Relaxed structures: P63mc BeO(11-20) on F-43m GaN(100)

1 cell of BeO(11-20) on 2 of GaN(100), with [1-100] along [001]; the film is strained by +3.0% and −3.4% in the plane and +0.7% along its normal. The learned potential PET-MAD placed the film on the substrate, for up to three pairs of terminations. DFT then relaxed up to 6 Å on each side of the interface, with the rest of the substrate held and the rest of the film rigid, and the same atoms of each slab alone.

The interface (24 Be, 18 Ga, 18 N and 24 O atoms), relaxed in r2SCAN+rVV10:
84
Lattice="3.1795 3.1795 0 -3.1795 3.1795 0 0 0 50.4" pbc="T T F"
Ga -1.588 4.769 7.554
N -0.079 1.592 8.116
N 0.078 4.771 8.122
Ga -0.001 0.003 9.249
Ga 0.001 3.18 9.248
N -1.589 3.177 10.377
N 1.59 3.185 10.378
Ga -1.589 1.591 11.499
Ga 1.59 1.591 11.498
N 0 1.59 12.617
N 0 4.769 12.617
Ga 0 0 13.742
Ga 0 3.179 13.742
N -1.59 3.18 14.866
N 1.59 3.18 14.866
Ga -1.59 1.59 15.99
Ga 1.59 1.59 15.99
N 0 1.59 17.114
N 0 4.769 17.114
Ga 0 0 18.238
Ga 0 3.179 18.238
N -1.59 3.18 19.362
N 1.59 3.18 19.362
Ga -1.59 1.59 20.486
Ga 1.59 1.59 20.486
N 0.001 1.586 21.61
N 0 4.772 21.602
Ga 0.001 3.185 22.719
Ga 0.001 6.352 22.732
N -1.58 3.176 23.844
N 1.582 3.18 23.845
Ga -1.558 1.589 24.969
Ga 1.569 1.586 24.964
N -0.011 4.86 26.026
N 0.017 1.503 26.165
Ga 0.05 3.269 26.989
Be 0.057 6.224 27.015
O -1.694 2.879 27.936
O 1.725 3.273 27.977
Be -0.983 1.52 28.296
O 0.212 1.594 29.367
Be -1.675 3.676 29.38
Be 0.909 3.06 29.473
O -0.199 4.219 29.466
O -1.824 2.686 30.736
Be -0.098 5.168 30.726
Be -0.663 1.478 30.785
O 1.871 3.171 30.758
O 0.277 1.595 32.1
Be 0.948 3.069 32.114
Be -1.694 3.592 32.099
O -0.225 4.266 32.117
Be -0.634 1.476 33.456
O -1.817 2.677 33.456
O 1.868 3.185 33.456
Be -0.108 5.183 33.456
O 0.278 1.595 34.809
Be 0.955 3.066 34.809
Be -1.698 3.593 34.809
O -0.228 4.267 34.809
Be -0.634 1.476 36.162
O -1.817 2.677 36.162
O 1.868 3.185 36.162
Be -0.108 5.183 36.162
O 0.278 1.595 37.515
Be 0.955 3.066 37.515
Be -1.698 3.593 37.515
O -0.228 4.267 37.515
Be -0.634 1.476 38.868
O -1.817 2.677 38.868
O 1.868 3.185 38.868
Be -0.108 5.183 38.868
O 0.275 1.593 40.215
Be 0.947 3.067 40.198
Be -1.7 3.6 40.196
O -0.226 4.27 40.214
Be -0.644 1.467 41.606
O -1.817 2.679 41.574
O 1.869 3.186 41.574
Be -0.098 5.193 41.602
Be 0.751 3.048 42.706
Be -1.677 3.8 42.702
O 0.329 1.586 42.885
O -0.217 4.221 42.884

The strained slab of P63mc BeO(11-20) alone (24 Be and 24 O atoms), relaxed in r2SCAN+rVV10:
48
Lattice="3.1795 3.1795 0 -3.1795 3.1795 0 0 0 28" pbc="T T F"
O -1.801 2.619 6.591
O 1.926 3.167 6.591
Be -0.831 1.448 6.764
Be -0.082 5.377 6.765
O 0.285 1.587 7.902
Be 0.955 3.046 7.866
Be -1.68 3.59 7.866
O -0.222 4.261 7.902
Be -0.632 1.469 9.281
O -1.811 2.674 9.267
O 1.872 3.177 9.267
Be -0.103 5.178 9.281
O 0.287 1.588 10.618
Be 0.96 3.059 10.614
Be -1.693 3.585 10.614
O -0.222 4.259 10.618
Be -0.629 1.469 11.967
O -1.812 2.67 11.967
O 1.874 3.178 11.967
Be -0.102 5.176 11.966
O 0.284 1.588 13.32
Be 0.961 3.059 13.32
Be -1.692 3.586 13.319
O -0.222 4.26 13.32
Be -0.629 1.469 14.673
O -1.812 2.67 14.673
O 1.874 3.178 14.673
Be -0.102 5.176 14.672
O 0.284 1.588 16.026
Be 0.961 3.059 16.026
Be -1.692 3.586 16.026
O -0.222 4.26 16.026
Be -0.629 1.469 17.379
O -1.812 2.67 17.379
O 1.874 3.178 17.379
Be -0.102 5.176 17.379
O 0.281 1.586 18.726
Be 0.953 3.06 18.709
Be -1.694 3.593 18.707
O -0.22 4.263 18.725
Be -0.639 1.459 20.117
O -1.811 2.671 20.085
O 1.875 3.179 20.085
Be -0.092 5.185 20.113
Be 0.757 3.041 21.217
Be -1.671 3.792 21.213
O 0.334 1.579 21.396
O -0.211 4.214 21.395
